Relaxed structures from a DFT study of N2H4 adsorbed on Mo(110) precovered with 10.7 O per nm²

They can include metastable forms and reference structures, such as a clean host or a free molecule. Learned potentials proposed many of the starting structures, and made any amorphous part.

A slab (H4Mo64N2O12), relaxed in rev-vdW-DF2 with the first 32 atoms held:
82
Lattice="10.9074 0 0 -3.6358 10.2836 0 0 0 22.5" pbc="T T F"
Mo 0 0 6
Mo 2.727 0 6
Mo 5.454 0 6
Mo 8.181 0 6
Mo -0.909 2.571 6
Mo 1.818 2.571 6
Mo 4.545 2.571 6
Mo 7.272 2.571 6
Mo -1.818 5.142 6
Mo 0.909 5.142 6
Mo 3.636 5.142 6
Mo 6.363 5.142 6
Mo -2.727 7.713 6
Mo 0 7.713 6
Mo 2.727 7.713 6
Mo 5.454 7.713 6
Mo 0.909 1.285 8.226
Mo 3.636 1.285 8.226
Mo 6.363 1.285 8.226
Mo 9.089 1.285 8.226
Mo 0 3.856 8.226
Mo 2.727 3.856 8.226
Mo 5.454 3.856 8.226
Mo 8.181 3.856 8.226
Mo -0.909 6.427 8.226
Mo 1.818 6.427 8.226
Mo 4.545 6.427 8.226
Mo 7.272 6.427 8.226
Mo -1.818 8.998 8.226
Mo 0.909 8.998 8.226
Mo 3.636 8.998 8.226
Mo 6.363 8.998 8.226
Mo -0.896 2.545 10.441
Mo 1.85 2.546 10.45
Mo 4.562 2.559 10.439
Mo -0.887 10.27 10.447
Mo 7.287 2.553 10.459
Mo -1.78 5.114 10.516
Mo 0.927 5.11 10.469
Mo 3.675 5.108 10.479
Mo 6.391 5.124 10.468
Mo -2.685 7.681 10.499
Mo 0.007 7.705 10.482
Mo 2.754 7.694 10.467
Mo 5.476 7.705 10.485
Mo -3.624 10.274 10.483
Mo 1.833 10.279 10.466
Mo 4.558 10.257 10.452
Mo 0.953 1.174 12.639
Mo 6.394 1.247 12.567
Mo 2.825 3.857 12.644
Mo 1.968 6.426 12.577
Mo 3.674 1.256 12.722
Mo 9.087 1.269 12.719
Mo 0.185 3.734 12.714
Mo 5.62 3.816 12.724
Mo 8.298 3.844 12.655
Mo 4.718 6.424 12.726
Mo 7.397 6.381 12.75
Mo -1.746 8.921 12.718
Mo 0.942 8.932 12.653
Mo 6.419 8.931 12.734
Mo 3.643 8.988 12.75
Mo -0.714 6.343 12.89
O 3.165 5.458 13.848
O 2.275 0.345 13.884
O 7.611 0.41 13.886
O 10.444 0.351 13.868
O 4.178 2.865 13.861
O 9.561 2.881 13.875
O 5.985 5.424 13.924
O 2.215 8.022 13.887
O 7.751 8.018 13.93
O 4.971 8.061 13.934
O 8.683 5.407 13.953
O -0.432 8.07 13.951
N 0.567 4.354 14.904
N 0.211 5.767 14.898
H 1.024 6.342 15.167
H -0.168 3.816 15.388
H 1.472 4.222 15.371
H -0.555 5.949 15.563

A slab (H4Mo64N2O12), relaxed in rev-vdW-DF2 with the first 32 atoms held:
82
Lattice="10.9074 0 0 -3.6358 10.2836 0 0 0 22.5" pbc="T T F"
Mo 0 0 6
Mo 2.727 0 6
Mo 5.454 0 6
Mo 8.181 0 6
Mo -0.909 2.571 6
Mo 1.818 2.571 6
Mo 4.545 2.571 6
Mo 7.272 2.571 6
Mo -1.818 5.142 6
Mo 0.909 5.142 6
Mo 3.636 5.142 6
Mo 6.363 5.142 6
Mo -2.727 7.713 6
Mo 0 7.713 6
Mo 2.727 7.713 6
Mo 5.454 7.713 6
Mo 0.909 1.285 8.226
Mo 3.636 1.285 8.226
Mo 6.363 1.285 8.226
Mo 9.089 1.285 8.226
Mo 0 3.856 8.226
Mo 2.727 3.856 8.226
Mo 5.454 3.856 8.226
Mo 8.181 3.856 8.226
Mo -0.909 6.427 8.226
Mo 1.818 6.427 8.226
Mo 4.545 6.427 8.226
Mo 7.272 6.427 8.226
Mo -1.818 8.998 8.226
Mo 0.909 8.998 8.226
Mo 3.636 8.998 8.226
Mo 6.363 8.998 8.226
Mo 4.556 2.57 10.447
Mo 1.912 10.278 10.448
Mo 2.803 0.005 10.457
Mo -0.902 2.563 10.452
Mo 1.822 2.565 10.451
Mo 7.304 2.574 10.465
Mo 0.889 5.129 10.492
Mo 3.563 5.149 10.457
Mo 6.304 5.138 10.452
Mo 9.063 5.141 10.5
Mo -2.692 7.69 10.477
Mo 0.052 7.678 10.507
Mo 2.79 7.696 10.463
Mo 5.482 7.694 10.456
Mo -3.569 10.274 10.465
Mo 4.625 10.281 10.477
Mo 5.388 3.804 12.517
Mo 3.762 1.188 12.637
Mo 1.042 1.244 12.729
Mo 6.482 1.242 12.717
Mo 9.226 1.234 12.741
Mo -0.055 3.72 12.681
Mo 2.724 3.747 12.731
Mo 8.09 3.809 12.67
Mo 6.926 6.388 12.676
Mo -1.414 9.02 12.666
Mo 1.351 8.995 12.675
Mo 4.058 8.995 12.692
Mo 6.762 9.021 12.688
Mo 1.438 6.348 12.791
Mo 4.182 6.311 12.781
Mo -1.314 6.384 12.861
O -2.691 7.653 13.709
O 2.723 7.666 13.718
O 5.511 7.653 13.717
O -0.02 7.867 13.727
O 2.415 0.347 13.911
O 7.824 0.306 13.932
O 10.574 0.299 13.944
O 5.08 0.352 13.903
O 1.305 2.885 13.932
O 9.384 2.929 13.904
O 6.6 2.976 13.866
O 0.074 5.354 13.883
N 3.572 4.115 14.899
N 4.006 5.514 14.941
H 4.37 3.521 15.167
H 3.242 6.091 15.324
H 2.803 3.928 15.562
H 4.822 5.631 15.559

A slab (H4Mo64N2O12), relaxed in rev-vdW-DF2 with the first 32 atoms held:
82
Lattice="10.9074 0 0 -3.6358 10.2836 0 0 0 22.5" pbc="T T F"
Mo 0 0 6
Mo 2.727 0 6
Mo 5.454 0 6
Mo 8.181 0 6
Mo -0.909 2.571 6
Mo 1.818 2.571 6
Mo 4.545 2.571 6
Mo 7.272 2.571 6
Mo -1.818 5.142 6
Mo 0.909 5.142 6
Mo 3.636 5.142 6
Mo 6.363 5.142 6
Mo -2.727 7.713 6
Mo 0 7.713 6
Mo 2.727 7.713 6
Mo 5.454 7.713 6
Mo 0.909 1.285 8.226
Mo 3.636 1.285 8.226
Mo 6.363 1.285 8.226
Mo 9.089 1.285 8.226
Mo 0 3.856 8.226
Mo 2.727 3.856 8.226
Mo 5.454 3.856 8.226
Mo 8.181 3.856 8.226
Mo -0.909 6.427 8.226
Mo 1.818 6.427 8.226
Mo 4.545 6.427 8.226
Mo 7.272 6.427 8.226
Mo -1.818 8.998 8.226
Mo 0.909 8.998 8.226
Mo 3.636 8.998 8.226
Mo 6.363 8.998 8.226
Mo 2.723 0.004 10.425
Mo 1.829 2.537 10.44
Mo 3.672 5.137 10.45
Mo 5.461 0.01 10.453
Mo -0.873 2.536 10.475
Mo 4.535 2.571 10.46
Mo 7.268 2.559 10.483
Mo -1.754 5.109 10.522
Mo 0.948 5.115 10.487
Mo 6.391 5.141 10.47
Mo -2.694 7.684 10.491
Mo 0.013 7.72 10.488
Mo 2.743 7.705 10.47
Mo 5.464 7.713 10.472
Mo 4.548 10.256 10.451
Mo 7.255 10.267 10.454
Mo 3.569 1.299 12.639
Mo 6.339 1.267 12.584
Mo 8.328 3.856 12.647
Mo 1.951 6.457 12.605
Mo -1.822 8.918 12.636
Mo 0.889 1.022 12.691
Mo 9.05 1.234 12.715
Mo 0.284 3.762 12.736
Mo 2.916 4.027 12.662
Mo 4.699 6.446 12.721
Mo 7.398 6.391 12.743
Mo 6.362 8.908 12.725
Mo 0.851 8.997 12.655
Mo 5.68 3.895 12.795
Mo 3.604 9.015 12.753
Mo -0.718 6.325 12.883
O 2.008 2.453 13.681
O 4.982 2.287 13.797
O 9.588 2.862 13.835
O 10.396 0.288 13.914
O 7.576 0.424 13.909
O 3.185 5.545 13.929
O 7.737 8.04 13.909
O -0.517 8.115 13.915
O 2.139 8.068 13.876
O 4.931 8.074 13.948
O 8.679 5.411 13.957
O 5.99 5.465 13.956
N 0.44 4.44 14.924
N 0.177 5.86 14.924
H 1.034 6.386 15.156
H -0.366 3.941 15.329
H 1.301 4.208 15.435
H -0.56 6.109 15.601

A slab (H4Mo64N2O12), relaxed in rev-vdW-DF2 with the first 32 atoms held:
82
Lattice="10.9074 0 0 -3.6358 10.2836 0 0 0 22.5" pbc="T T F"
Mo 0 0 6
Mo 2.727 0 6
Mo 5.454 0 6
Mo 8.181 0 6
Mo -0.909 2.571 6
Mo 1.818 2.571 6
Mo 4.545 2.571 6
Mo 7.272 2.571 6
Mo -1.818 5.142 6
Mo 0.909 5.142 6
Mo 3.636 5.142 6
Mo 6.363 5.142 6
Mo -2.727 7.713 6
Mo 0 7.713 6
Mo 2.727 7.713 6
Mo 5.454 7.713 6
Mo 0.909 1.285 8.226
Mo 3.636 1.285 8.226
Mo 6.363 1.285 8.226
Mo 9.089 1.285 8.226
Mo 0 3.856 8.226
Mo 2.727 3.856 8.226
Mo 5.454 3.856 8.226
Mo 8.181 3.856 8.226
Mo -0.909 6.427 8.226
Mo 1.818 6.427 8.226
Mo 4.545 6.427 8.226
Mo 7.272 6.427 8.226
Mo -1.818 8.998 8.226
Mo 0.909 8.998 8.226
Mo 3.636 8.998 8.226
Mo 6.363 8.998 8.226
Mo 5.458 0.015 10.445
Mo 7.288 2.555 10.442
Mo 7.261 10.249 10.435
Mo 4.552 10.252 10.424
Mo 2.747 0.006 10.459
Mo -0.881 2.523 10.486
Mo 1.85 2.534 10.466
Mo 4.556 2.565 10.505
Mo -1.756 5.104 10.514
Mo 0.93 5.12 10.477
Mo 3.672 5.142 10.453
Mo 6.4 5.13 10.465
Mo -2.691 7.676 10.489
Mo -0.006 7.713 10.467
Mo 2.732 7.713 10.471
Mo 5.472 7.699 10.463
Mo 6.411 1.198 12.587
Mo 1.928 6.489 12.607
Mo 0.846 0.957 12.666
Mo 9.03 1.251 12.676
Mo 0.292 3.793 12.713
Mo 5.693 3.837 12.738
Mo 8.344 3.844 12.653
Mo 2.937 4.04 12.682
Mo 4.677 6.411 12.73
Mo 7.385 6.363 12.736
Mo -1.829 8.91 12.656
Mo 3.634 8.937 12.662
Mo 6.32 8.914 12.723
Mo 0.862 9.016 12.675
Mo 3.431 1.438 12.9
Mo -0.719 6.356 12.879
O 1.811 2.47 13.679
O 4.91 0.465 13.76
O 9.614 2.825 13.817
O 10.317 0.285 13.912
O 4.274 3.053 13.901
O 5.978 5.456 13.928
O 3.152 5.605 13.946
O 7.705 8.026 13.896
O -0.533 8.138 13.946
O 2.198 8.105 13.866
O 4.902 8.069 13.94
O 8.687 5.4 13.953
N 0.431 4.465 14.905
N 0.175 5.885 14.919
H 1.032 6.402 15.165
H -0.372 3.962 15.308
H 1.296 4.225 15.406
H -0.568 6.131 15.59
